Relaxed structures from a DFT study of Ru on W's site in free-standing monolayer 2H-WSe2

They can include metastable forms and reference structures, such as a clean host or a free molecule. Learned potentials proposed many of the starting structures, and made any amorphous part.

A slab (RuSe72W35, charge +2), relaxed in r2SCAN+rVV10:
108
Lattice="19.7951 0 0 -9.8975 17.143 0 0 0 19" pbc="T T F"
Se 3.297 1.903 7.833
Se 6.6 1.907 7.831
Se 9.898 1.907 7.83
Se 13.196 1.907 7.833
Se 16.497 1.904 7.835
Se -1.649 4.774 7.827
Se 1.647 4.774 7.826
Se 4.951 4.761 7.831
Se 8.249 4.762 7.831
Se 11.546 4.762 7.832
Se 14.843 4.761 7.832
Se -3.302 7.618 7.834
Se 0 7.623 7.832
Se 3.302 7.618 7.833
Se 6.601 7.618 7.83
Se 9.898 7.617 7.831
Se 13.194 7.617 7.831
Se -4.951 10.474 7.833
Se -1.649 10.475 7.832
Se 1.651 10.476 7.833
Se 4.951 10.475 7.834
Se 8.249 10.474 7.832
Se 11.545 10.473 7.832
Se -6.587 13.328 7.826
Se -3.294 13.33 7.832
Se 0.001 13.334 7.832
Se 3.296 13.332 7.833
Se 6.587 13.329 7.828
Se 9.897 13.335 7.833
Se -4.938 16.182 7.825
Se -1.647 16.193 7.833
Se 1.65 16.193 7.834
Se 4.94 16.184 7.828
Se 0 1.893 7.87
Se -8.257 16.195 7.869
Se 8.258 16.198 7.871
Ru 0.001 0 9.501
W 6.597 0.003 9.499
W 9.898 0.006 9.5
W 13.2 0.004 9.501
W -1.652 2.876 9.501
W 1.652 2.877 9.5
W 4.948 2.857 9.498
W 8.249 2.858 9.499
W 11.546 2.858 9.5
W 14.847 2.857 9.501
W 0 5.717 9.5
W 3.301 5.71 9.499
W 6.599 5.714 9.498
W 9.897 5.714 9.499
W 13.196 5.714 9.5
W 16.493 5.71 9.5
W -1.651 8.571 9.499
W 1.651 8.571 9.499
W 4.954 8.569 9.499
W 8.249 8.57 9.499
W 11.546 8.57 9.499
W 14.841 8.569 9.499
W -3.3 11.427 9.499
W 0 11.428 9.499
W 3.301 11.427 9.5
W 6.603 11.429 9.5
W 9.897 11.43 9.499
W 13.192 11.428 9.499
W -8.231 14.273 9.499
W -4.946 14.284 9.499
W -1.648 14.287 9.499
W 1.65 14.287 9.5
W 4.947 14.285 9.501
W 8.233 14.274 9.501
W -6.578 17.134 9.499
W 6.58 17.136 9.502
Se 0 1.893 11.131
Se -8.256 16.195 11.13
Se 8.259 16.197 11.131
Se 3.298 1.904 11.165
Se 6.6 1.907 11.166
Se 9.897 1.907 11.168
Se 13.195 1.908 11.169
Se 16.497 1.904 11.168
Se -1.648 4.775 11.173
Se 1.648 4.774 11.172
Se 4.952 4.761 11.166
Se 8.249 4.762 11.166
Se 11.546 4.763 11.167
Se 14.843 4.762 11.168
Se -3.302 7.619 11.165
Se 0 7.624 11.167
Se 3.302 7.618 11.165
Se 6.601 7.617 11.167
Se 9.897 7.617 11.166
Se 13.194 7.618 11.168
Se -4.95 10.474 11.165
Se -1.65 10.476 11.166
Se 1.65 10.475 11.166
Se 4.951 10.474 11.166
Se 8.25 10.473 11.167
Se 11.546 10.473 11.166
Se -6.586 13.328 11.172
Se -3.294 13.33 11.166
Se 0.001 13.333 11.167
Se 3.296 13.331 11.167
Se 6.588 13.329 11.174
Se 9.898 13.335 11.167
Se -4.937 16.182 11.172
Se -1.648 16.193 11.165
Se 1.649 16.193 11.166
Se 4.94 16.184 11.175

A slab (RuSe72W35), relaxed in r2SCAN+rVV10:
108
Lattice="19.7951 0 0 -9.8975 17.143 0 0 0 19" pbc="T T F"
Se 3.268 1.901 7.84
Se 6.581 1.9 7.836
Se 9.899 1.899 7.833
Se 13.216 1.9 7.84
Se 16.527 1.901 7.844
Se -0.001 2.03 7.788
Se 8.245 4.749 7.833
Se 11.552 4.749 7.835
Se -1.653 4.813 7.832
Se 1.653 4.813 7.831
Se 4.941 4.759 7.828
Se 14.855 4.758 7.832
Se -3.3 7.638 7.832
Se 3.3 7.638 7.83
Se 6.593 7.604 7.832
Se 9.898 7.597 7.831
Se 13.203 7.604 7.833
Se 0 7.653 7.828
Se 8.237 10.44 7.836
Se 11.558 10.44 7.835
Se -4.953 10.477 7.832
Se -1.651 10.495 7.833
Se 1.653 10.495 7.833
Se 4.953 10.478 7.833
Se 9.897 13.237 7.808
Se -6.605 13.323 7.809
Se -3.312 13.342 7.84
Se 0.001 13.347 7.833
Se 3.314 13.343 7.842
Se 6.605 13.323 7.812
Se -4.987 16.188 7.829
Se -1.661 16.195 7.837
Se 1.664 16.196 7.839
Se 4.989 16.188 7.833
Se -8.372 16.184 7.933
Se 8.371 16.183 7.935
W 9.898 0.001 9.499
Ru -0.001 0.312 9.501
W 8.244 2.846 9.497
W 11.552 2.846 9.499
W -1.617 2.911 9.501
W 1.617 2.911 9.498
W 4.926 2.859 9.497
W 14.87 2.86 9.501
W -3.306 5.737 9.499
W 3.307 5.736 9.497
W 6.59 5.701 9.497
W 9.898 5.698 9.498
W 13.205 5.701 9.499
W 0.001 5.759 9.498
W 8.245 8.541 9.498
W 11.551 8.541 9.498
W -4.949 8.574 9.499
W -1.65 8.592 9.498
W 1.651 8.591 9.498
W 4.95 8.573 9.498
W -6.595 11.43 9.499
W -3.307 11.432 9.498
W 0.001 11.445 9.499
W 3.308 11.432 9.5
W 6.596 11.429 9.5
W 9.898 11.376 9.5
W 8.286 14.145 9.502
W 11.509 14.145 9.5
W -4.979 14.288 9.498
W -1.653 14.292 9.498
W 1.654 14.292 9.5
W 4.98 14.288 9.502
W -6.627 17.132 9.498
W -3.327 17.138 9.497
W 3.329 17.138 9.501
W 6.629 17.133 9.503
Se -8.37 16.184 11.066
Se 8.373 16.183 11.069
Se 3.269 1.902 11.155
Se 6.581 1.901 11.157
Se 9.897 1.899 11.164
Se 13.214 1.901 11.161
Se 16.528 1.903 11.159
Se 0.001 2.031 11.212
Se 8.244 4.749 11.161
Se 11.551 4.749 11.163
Se -1.652 4.815 11.166
Se 1.654 4.814 11.165
Se 4.941 4.759 11.165
Se 14.855 4.76 11.168
Se -3.3 7.639 11.166
Se 3.301 7.637 11.164
Se 6.592 7.603 11.163
Se 9.898 7.597 11.165
Se 13.203 7.604 11.164
Se 0.001 7.653 11.168
Se 8.237 10.438 11.163
Se 11.559 10.439 11.162
Se -4.952 10.478 11.165
Se -1.652 10.495 11.164
Se 1.652 10.494 11.164
Se 4.953 10.476 11.165
Se 9.899 13.236 11.193
Se -6.604 13.323 11.188
Se -3.312 13.342 11.157
Se 0 13.346 11.165
Se 3.312 13.341 11.159
Se 6.605 13.321 11.191
Se -4.987 16.188 11.167
Se -1.662 16.196 11.16
Se 1.662 16.196 11.162
Se 4.988 16.188 11.171

A slab (RuSe72W35, net moment 2 μB), relaxed in r2SCAN+rVV10:
108
Lattice="19.7951 0 0 -9.8975 17.143 0 0 0 19" pbc="T T F"
Se 3.282 1.894 7.842
Se 6.591 1.901 7.837
Se 9.892 1.903 7.835
Se 13.189 1.904 7.837
Se 16.481 1.919 7.83
Se -1.653 4.79 7.821
Se 1.644 4.777 7.83
Se 4.942 4.757 7.837
Se 8.242 4.758 7.836
Se 11.542 4.76 7.835
Se 14.84 4.768 7.835
Se -3.301 7.624 7.834
Se 0.001 7.63 7.835
Se 3.3 7.623 7.835
Se 6.595 7.615 7.835
Se 9.894 7.615 7.835
Se 13.195 7.617 7.834
Se -4.945 10.471 7.834
Se -1.645 10.478 7.834
Se 1.653 10.48 7.834
Se 4.953 10.479 7.836
Se 8.244 10.469 7.837
Se 11.55 10.466 7.835
Se -6.575 13.316 7.821
Se -3.289 13.328 7.835
Se 0.006 13.334 7.834
Se 3.305 13.336 7.84
Se 6.598 13.339 7.819
Se 9.903 13.312 7.83
Se -4.939 16.178 7.83
Se -1.646 16.188 7.835
Se 1.654 16.192 7.836
Se 4.954 16.186 7.818
Se -0.022 1.932 7.855
Se -8.235 16.157 7.856
Se 8.33 16.237 7.926
W 9.899 0 9.5
W 16.447 0.028 9.5
Ru 0.139 0.08 9.5
W 1.634 2.883 9.5
W 4.938 2.85 9.5
W 8.242 2.853 9.5
W 11.54 2.856 9.5
W 14.837 2.864 9.5
W 18.095 2.91 9.5
W -3.299 5.722 9.5
W -0.004 5.725 9.5
W 3.295 5.717 9.5
W 6.592 5.71 9.5
W 9.893 5.711 9.5
W 13.191 5.716 9.5
W -1.651 8.576 9.5
W 1.652 8.578 9.5
W 4.95 8.572 9.5
W 8.244 8.564 9.5
W 11.546 8.565 9.5
W 14.845 8.57 9.5
W -6.592 11.424 9.5
W -3.295 11.424 9.5
W 0.004 11.431 9.5
W 3.303 11.428 9.5
W 6.599 11.439 9.5
W 9.899 11.416 9.5
W 8.249 14.229 9.5
W 11.568 14.214 9.5
W -4.941 14.276 9.5
W -1.643 14.284 9.5
W 1.651 14.288 9.5
W 4.962 14.293 9.5
W -6.583 17.116 9.5
W -3.298 17.137 9.5
W 3.309 17.137 9.5
Se -0.022 1.932 11.144
Se -8.235 16.157 11.144
Se 8.33 16.237 11.074
Se 3.282 1.894 11.158
Se 6.591 1.901 11.164
Se 9.892 1.903 11.166
Se 13.189 1.904 11.163
Se 16.481 1.919 11.17
Se -1.653 4.789 11.179
Se 1.644 4.776 11.17
Se 4.942 4.757 11.164
Se 8.242 4.758 11.165
Se 11.542 4.76 11.165
Se 14.84 4.768 11.165
Se -3.301 7.624 11.166
Se 0.001 7.63 11.165
Se 3.3 7.623 11.165
Se 6.595 7.615 11.166
Se 9.894 7.615 11.165
Se 13.195 7.617 11.166
Se -4.945 10.471 11.166
Se -1.645 10.478 11.166
Se 1.653 10.48 11.167
Se 4.953 10.479 11.164
Se 8.244 10.469 11.163
Se 11.55 10.466 11.165
Se -6.576 13.316 11.179
Se -3.289 13.328 11.165
Se 0.006 13.334 11.167
Se 3.305 13.336 11.161
Se 6.598 13.339 11.181
Se 9.903 13.312 11.17
Se -4.939 16.178 11.17
Se -1.646 16.188 11.165
Se 1.654 16.192 11.164
Se 4.954 16.186 11.182

A slab (RuSe72W35, charge +1, net moment 1 μB), relaxed in r2SCAN+rVV10:
108
Lattice="19.7951 0 0 -9.8975 17.143 0 0 0 19" pbc="T T F"
Se 3.283 1.903 7.839
Se 6.59 1.903 7.836
Se 9.898 1.903 7.833
Se 13.205 1.903 7.836
Se 16.512 1.904 7.839
Se 0 1.971 7.827
Se -1.651 4.797 7.83
Se 1.652 4.796 7.831
Se 4.947 4.761 7.832
Se 8.247 4.755 7.834
Se 11.549 4.755 7.834
Se 14.849 4.761 7.832
Se -3.301 7.629 7.833
Se 0 7.64 7.831
Se 3.302 7.629 7.833
Se 6.597 7.61 7.833
Se 9.898 7.607 7.833
Se 13.198 7.61 7.833
Se -4.951 10.475 7.834
Se -1.651 10.486 7.834
Se 1.651 10.486 7.834
Se 4.952 10.475 7.834
Se 8.244 10.456 7.834
Se 11.552 10.456 7.834
Se -6.59 13.323 7.815
Se -3.302 13.337 7.837
Se 0 13.34 7.833
Se 3.303 13.337 7.837
Se 6.59 13.323 7.815
Se 9.898 13.289 7.824
Se -4.964 16.186 7.829
Se -1.655 16.194 7.836
Se 1.656 16.194 7.836
Se 4.965 16.186 7.829
Se -8.314 16.189 7.901
Se 8.314 16.189 7.901
W 6.583 -0.001 9.5
W 9.898 0.003 9.5
W 13.213 -0.001 9.5
Ru 0 0.174 9.5
W -1.634 2.896 9.5
W 1.634 2.895 9.5
W 4.937 2.858 9.5
W 8.246 2.852 9.5
W 11.549 2.852 9.5
W 14.858 2.858 9.5
W -3.305 5.725 9.5
W 0 5.741 9.5
W 3.305 5.725 9.5
W 6.596 5.707 9.5
W 9.898 5.706 9.5
W 13.2 5.707 9.5
W -1.651 8.582 9.5
W 1.651 8.582 9.5
W 4.952 8.571 9.5
W 8.247 8.556 9.5
W 11.549 8.556 9.5
W 14.843 8.571 9.5
W -6.6 11.428 9.5
W -3.303 11.43 9.5
W 0 11.437 9.5
W 3.304 11.43 9.5
W 6.6 11.428 9.5
W 9.898 11.401 9.5
W 8.248 14.202 9.5
W 11.548 14.202 9.5
W -4.962 14.285 9.5
W -1.65 14.29 9.5
W 1.651 14.29 9.5
W 4.963 14.285 9.5
W -6.604 17.136 9.5
W 6.605 17.136 9.5
Se -8.313 16.189 11.099
Se 8.314 16.188 11.1
Se 3.283 1.903 11.162
Se 6.59 1.903 11.164
Se 9.898 1.903 11.167
Se 13.205 1.903 11.164
Se 16.512 1.904 11.161
Se 0 1.971 11.173
Se -1.651 4.797 11.17
Se 1.652 4.796 11.17
Se 4.947 4.761 11.168
Se 8.247 4.755 11.166
Se 11.549 4.755 11.166
Se 14.849 4.761 11.168
Se -3.301 7.629 11.167
Se 0 7.64 11.169
Se 3.302 7.629 11.167
Se 6.597 7.61 11.167
Se 9.898 7.607 11.167
Se 13.198 7.61 11.167
Se -4.951 10.475 11.166
Se -1.651 10.486 11.166
Se 1.651 10.486 11.166
Se 4.952 10.475 11.166
Se 8.244 10.456 11.166
Se 11.552 10.456 11.166
Se -6.59 13.323 11.185
Se -3.302 13.337 11.163
Se 0 13.34 11.167
Se 3.303 13.337 11.163
Se 6.59 13.323 11.185
Se 9.898 13.289 11.176
Se -4.964 16.186 11.171
Se -1.655 16.194 11.164
Se 1.656 16.194 11.164
Se 4.965 16.186 11.17

A slab (RuSe72W35, charge +2), relaxed in HSE06:
108
Lattice="19.7233 0 0 -9.8616 17.0809 0 0 0 19" pbc="T T F"
Se 3.285 1.896 7.838
Se 6.575 1.899 7.837
Se 9.861 1.9 7.835
Se 13.148 1.9 7.836
Se 16.438 1.897 7.838
Se 4.932 4.744 7.837
Se 8.218 4.745 7.837
Se 11.503 4.745 7.837
Se 14.79 4.745 7.836
Se -1.643 4.757 7.832
Se 1.641 4.757 7.831
Se -3.29 7.591 7.838
Se 0 7.597 7.837
Se 3.289 7.591 7.838
Se 6.576 7.59 7.836
Se 9.861 7.59 7.837
Se 13.146 7.59 7.836
Se -4.933 10.436 7.838
Se -1.644 10.438 7.837
Se 1.645 10.438 7.837
Se 4.933 10.437 7.838
Se 8.219 10.436 7.837
Se 11.503 10.436 7.837
Se -6.562 13.279 7.831
Se -3.281 13.281 7.837
Se 0.001 13.285 7.837
Se 3.284 13.283 7.837
Se 6.564 13.282 7.832
Se 9.862 13.287 7.838
Se -4.92 16.123 7.831
Se -1.641 16.133 7.838
Se 1.643 16.134 7.838
Se 4.922 16.125 7.831
Se 0 1.882 7.874
Se -8.23 16.139 7.875
Se 8.235 16.142 7.875
Ru 0.002 0 9.5
W 6.573 0.002 9.5
W 9.862 0.005 9.5
W 13.152 0.003 9.5
W 4.928 2.845 9.5
W 8.218 2.847 9.5
W 11.505 2.847 9.5
W 14.794 2.846 9.5
W -1.642 2.864 9.5
W 1.642 2.864 9.5
W -0.001 5.697 9.5
W 3.288 5.69 9.5
W 6.574 5.693 9.5
W 9.861 5.693 9.5
W 13.148 5.693 9.5
W 16.434 5.69 9.5
W -1.645 8.54 9.5
W 1.645 8.54 9.5
W 4.935 8.538 9.5
W 8.218 8.54 9.501
W 11.504 8.54 9.501
W 14.788 8.538 9.5
W -3.288 11.385 9.5
W 0.001 11.387 9.5
W 3.289 11.386 9.5
W 6.579 11.389 9.501
W 9.861 11.39 9.501
W 13.145 11.387 9.501
W -8.202 14.225 9.5
W -4.927 14.231 9.5
W -1.642 14.235 9.5
W 1.644 14.236 9.5
W 4.929 14.234 9.5
W 8.204 14.228 9.5
W -6.559 17.07 9.5
W 6.561 17.072 9.499
Se 0 1.881 11.126
Se -8.23 16.139 11.126
Se 8.235 16.142 11.125
Se 3.285 1.896 11.162
Se 6.575 1.899 11.164
Se 9.861 1.9 11.164
Se 13.148 1.9 11.163
Se 16.438 1.897 11.162
Se 4.932 4.744 11.164
Se 8.218 4.745 11.164
Se 11.504 4.745 11.164
Se 14.79 4.744 11.164
Se -1.643 4.757 11.169
Se 1.641 4.757 11.169
Se -3.29 7.591 11.163
Se 0 7.597 11.164
Se 3.289 7.591 11.163
Se 6.576 7.59 11.165
Se 9.861 7.59 11.164
Se 13.146 7.59 11.165
Se -4.932 10.436 11.163
Se -1.644 10.438 11.163
Se 1.644 10.438 11.163
Se 4.932 10.437 11.163
Se 8.219 10.437 11.164
Se 11.503 10.436 11.164
Se -6.562 13.279 11.169
Se -3.281 13.282 11.163
Se 0.002 13.285 11.163
Se 3.284 13.283 11.163
Se 6.564 13.282 11.169
Se 9.862 13.288 11.163
Se -4.919 16.123 11.169
Se -1.641 16.134 11.162
Se 1.644 16.134 11.162
Se 4.922 16.126 11.169

A slab (RuSe72W35, charge +1, net moment 1 μB), relaxed in HSE06:
108
Lattice="19.7233 0 0 -9.8616 17.0809 0 0 0 19" pbc="T T F"
Se 3.27 1.897 7.842
Se 6.565 1.896 7.84
Se 9.862 1.896 7.837
Se 13.158 1.896 7.84
Se 16.453 1.897 7.842
Se 0 1.966 7.83
Se 4.928 4.744 7.836
Se 8.217 4.737 7.838
Se 11.507 4.737 7.838
Se 14.796 4.744 7.836
Se -1.645 4.781 7.835
Se 1.646 4.781 7.835
Se -3.289 7.603 7.837
Se 0 7.614 7.834
Se 3.289 7.603 7.837
Se 6.573 7.582 7.837
Se 9.862 7.579 7.837
Se 13.151 7.583 7.836
Se -4.933 10.437 7.837
Se -1.645 10.449 7.837
Se 1.645 10.449 7.837
Se 4.933 10.437 7.837
Se 8.213 10.418 7.837
Se 11.51 10.418 7.837
Se 9.862 13.24 7.829
Se -6.566 13.274 7.819
Se -3.291 13.289 7.841
Se 0 13.292 7.837
Se 3.291 13.289 7.841
Se 6.567 13.274 7.819
Se -4.948 16.128 7.833
Se -1.65 16.136 7.84
Se 1.65 16.136 7.84
Se 4.948 16.128 7.833
Se -8.292 16.134 7.909
Se 8.293 16.134 7.908
W 9.862 0.003 9.5
Ru 0 0.184 9.5
W 4.918 2.848 9.5
W 8.216 2.841 9.5
W 11.508 2.841 9.5
W 14.805 2.848 9.5
W -1.625 2.885 9.5
W 1.625 2.885 9.5
W -3.293 5.705 9.5
W 0 5.722 9.5
W 3.293 5.705 9.5
W 6.571 5.686 9.5
W 9.862 5.684 9.5
W 13.152 5.686 9.5
W 4.934 8.54 9.5
W 8.216 8.525 9.5
W 11.507 8.525 9.5
W 14.789 8.54 9.5
W -1.645 8.552 9.5
W 1.645 8.552 9.5
W -6.575 11.386 9.5
W -3.291 11.389 9.5
W 0 11.396 9.5
W 3.292 11.389 9.5
W 6.575 11.386 9.5
W 9.862 11.358 9.5
W -4.945 14.234 9.5
W -1.645 14.239 9.5
W 1.645 14.239 9.5
W 4.945 14.234 9.5
W 8.217 14.153 9.5
W 11.506 14.153 9.5
W -6.584 17.073 9.5
W -3.303 17.079 9.5
W 3.304 17.079 9.5
W 6.584 17.073 9.5
Se -8.292 16.134 11.091
Se 8.293 16.134 11.092
Se 3.27 1.897 11.158
Se 6.565 1.896 11.16
Se 9.862 1.896 11.164
Se 13.158 1.896 11.16
Se 16.453 1.897 11.158
Se 0 1.966 11.17
Se 4.928 4.744 11.164
Se 8.217 4.737 11.162
Se 11.507 4.737 11.162
Se 14.796 4.744 11.164
Se -1.645 4.781 11.165
Se 1.646 4.781 11.165
Se -3.289 7.603 11.163
Se 0 7.614 11.166
Se 3.289 7.603 11.163
Se 6.573 7.582 11.164
Se 9.862 7.579 11.163
Se 13.151 7.582 11.164
Se -4.933 10.437 11.163
Se -1.645 10.449 11.163
Se 1.645 10.449 11.163
Se 4.933 10.437 11.163
Se 8.213 10.418 11.163
Se 11.51 10.418 11.163
Se 9.862 13.24 11.171
Se -6.567 13.274 11.181
Se -3.291 13.289 11.159
Se 0 13.292 11.163
Se 3.291 13.289 11.159
Se 6.567 13.274 11.181
Se -4.948 16.128 11.167
Se -1.65 16.136 11.161
Se 1.65 16.136 11.161
Se 4.948 16.128 11.167

A slab (RuSe72W35), relaxed in HSE06:
108
Lattice="19.7233 0 0 -9.8616 17.0809 0 0 0 19" pbc="T T F"
Se 3.255 1.894 7.846
Se 6.556 1.892 7.843
Se 9.862 1.891 7.837
Se 13.167 1.892 7.843
Se 16.468 1.894 7.846
Se -0.001 2.029 7.796
Se 4.922 4.741 7.835
Se 8.214 4.73 7.839
Se 11.51 4.73 7.839
Se 14.801 4.741 7.835
Se -1.648 4.8 7.836
Se 1.648 4.8 7.836
Se -3.289 7.612 7.836
Se 0 7.627 7.833
Se 3.289 7.611 7.836
Se 6.568 7.574 7.837
Se 9.862 7.567 7.836
Se 13.156 7.574 7.837
Se -4.935 10.439 7.836
Se 4.935 10.439 7.836
Se 8.206 10.398 7.839
Se 11.517 10.398 7.84
Se -1.646 10.457 7.837
Se 1.646 10.457 7.837
Se 9.862 13.182 7.811
Se -6.584 13.273 7.817
Se -3.302 13.294 7.845
Se 0 13.298 7.837
Se 3.302 13.294 7.845
Se 6.584 13.273 7.817
Se -4.971 16.129 7.834
Se -1.657 16.136 7.842
Se 1.657 16.136 7.842
Se 4.972 16.129 7.834
Se -8.354 16.129 7.943
Se 8.353 16.129 7.943
W 9.862 0 9.5
Ru -0.001 0.319 9.5
W 4.908 2.848 9.499
W 8.213 2.834 9.499
W 11.51 2.834 9.5
W 14.815 2.848 9.5
W -1.613 2.906 9.5
W 1.613 2.905 9.5
W -3.295 5.717 9.5
W 0 5.741 9.499
W 3.295 5.717 9.499
W 6.566 5.678 9.499
W 9.862 5.675 9.499
W 13.157 5.678 9.5
W -4.932 8.543 9.5
W 4.932 8.543 9.499
W 8.214 8.507 9.499
W 11.509 8.507 9.5
W -1.644 8.562 9.499
W 1.644 8.562 9.499
W 9.862 11.328 9.5
W -6.571 11.384 9.5
W -3.296 11.391 9.5
W 0 11.404 9.499
W 3.296 11.391 9.499
W 6.571 11.383 9.5
W 8.264 14.095 9.5
W 11.46 14.095 9.5
W -4.962 14.238 9.5
W -1.648 14.239 9.5
W 1.648 14.239 9.5
W 4.962 14.238 9.5
W -6.606 17.068 9.5
W -3.317 17.074 9.5
W 3.317 17.074 9.5
W 6.606 17.069 9.5
Se -8.353 16.129 11.057
Se 8.353 16.129 11.058
Se 3.256 1.894 11.153
Se 6.556 1.892 11.156
Se 9.862 1.891 11.162
Se 13.167 1.892 11.157
Se 16.468 1.894 11.154
Se 0 2.03 11.204
Se 4.922 4.741 11.164
Se 8.214 4.73 11.16
Se 11.509 4.73 11.16
Se 14.801 4.741 11.164
Se -1.648 4.801 11.164
Se 1.648 4.8 11.163
Se -3.289 7.612 11.163
Se 0 7.628 11.166
Se 3.289 7.611 11.163
Se 6.568 7.574 11.161
Se 9.862 7.567 11.163
Se 13.156 7.574 11.162
Se -4.934 10.439 11.163
Se 4.934 10.438 11.163
Se 8.206 10.398 11.16
Se 11.517 10.398 11.16
Se -1.646 10.457 11.161
Se 1.646 10.457 11.161
Se 9.862 13.181 11.19
Se -6.584 13.273 11.183
Se -3.302 13.294 11.155
Se 0 13.298 11.162
Se 3.302 13.293 11.155
Se 6.584 13.272 11.183
Se -4.971 16.129 11.166
Se -1.657 16.136 11.158
Se 1.657 16.136 11.158
Se 4.971 16.129 11.166

A slab (RuSe72W35, net moment 2 μB), relaxed in HSE06:
108
Lattice="19.7233 0 0 -9.8616 17.0809 0 0 0 19" pbc="T T F"
Se 3.268 1.887 7.846
Se 6.566 1.894 7.839
Se 9.855 1.897 7.838
Se 13.14 1.898 7.84
Se 16.419 1.915 7.834
Se 4.923 4.739 7.839
Se 8.212 4.741 7.839
Se 11.5 4.743 7.838
Se -1.648 4.774 7.825
Se 1.638 4.76 7.834
Se 14.785 4.752 7.838
Se -3.289 7.598 7.837
Se 0 7.602 7.838
Se 3.287 7.596 7.838
Se 6.57 7.587 7.838
Se 9.858 7.587 7.838
Se 13.146 7.59 7.837
Se -4.926 10.433 7.837
Se -1.639 10.441 7.837
Se 1.647 10.443 7.837
Se 4.934 10.441 7.839
Se 8.213 10.431 7.84
Se 11.508 10.428 7.838
Se -6.551 13.267 7.825
Se -3.278 13.28 7.838
Se 0.006 13.286 7.837
Se 3.294 13.289 7.843
Se 6.575 13.291 7.823
Se 9.868 13.262 7.834
Se -4.921 16.119 7.834
Se -1.64 16.13 7.838
Se 1.648 16.134 7.839
Se 4.937 16.129 7.823
Se -0.025 1.922 7.862
Se -8.209 16.098 7.862
Se 8.308 16.184 7.932
W 9.863 0 9.5
W 16.391 0.03 9.5
Ru 0.143 0.082 9.5
W 4.919 2.84 9.5
W 8.211 2.843 9.5
W 11.497 2.846 9.5
W 1.624 2.873 9.5
W 14.781 2.855 9.5
W 18.029 2.9 9.5
W -3.289 5.703 9.5
W -0.004 5.706 9.5
W 3.283 5.697 9.5
W 6.567 5.689 9.5
W 9.856 5.69 9.5
W 13.143 5.696 9.5
W -1.645 8.546 9.5
W 1.645 8.547 9.5
W 4.931 8.541 9.5
W 8.213 8.533 9.5
W 11.504 8.534 9.5
W 14.791 8.54 9.5
W -6.567 11.381 9.5
W -3.283 11.383 9.5
W 0.004 11.39 9.5
W 3.291 11.387 9.5
W 6.574 11.397 9.5
W 9.863 11.373 9.5
W -4.922 14.224 9.5
W -1.637 14.232 9.5
W 1.646 14.237 9.5
W 4.945 14.242 9.5
W 8.221 14.18 9.5
W 11.526 14.163 9.5
W -6.561 17.051 9.5
W -3.286 17.075 9.5
W 3.295 17.076 9.5
Se -0.025 1.922 11.138
Se -8.209 16.098 11.138
Se 8.308 16.184 11.068
Se 3.268 1.887 11.153
Se 6.566 1.894 11.16
Se 9.855 1.897 11.162
Se 13.14 1.898 11.16
Se 16.419 1.915 11.166
Se 4.923 4.739 11.16
Se 8.212 4.741 11.161
Se 11.5 4.743 11.161
Se -1.648 4.774 11.175
Se 1.638 4.76 11.166
Se 14.785 4.752 11.161
Se -3.289 7.598 11.162
Se 0 7.603 11.161
Se 3.287 7.596 11.161
Se 6.57 7.587 11.162
Se 9.858 7.587 11.161
Se 13.146 7.59 11.162
Se -4.926 10.433 11.162
Se -1.639 10.441 11.162
Se 1.647 10.443 11.163
Se 4.934 10.441 11.161
Se 8.213 10.431 11.16
Se 11.508 10.428 11.161
Se -6.551 13.266 11.175
Se -3.277 13.28 11.161
Se 0.006 13.286 11.163
Se 3.294 13.289 11.157
Se 6.575 13.291 11.177
Se 9.868 13.262 11.166
Se -4.921 16.119 11.166
Se -1.64 16.13 11.161
Se 1.648 16.134 11.161
Se 4.936 16.129 11.177
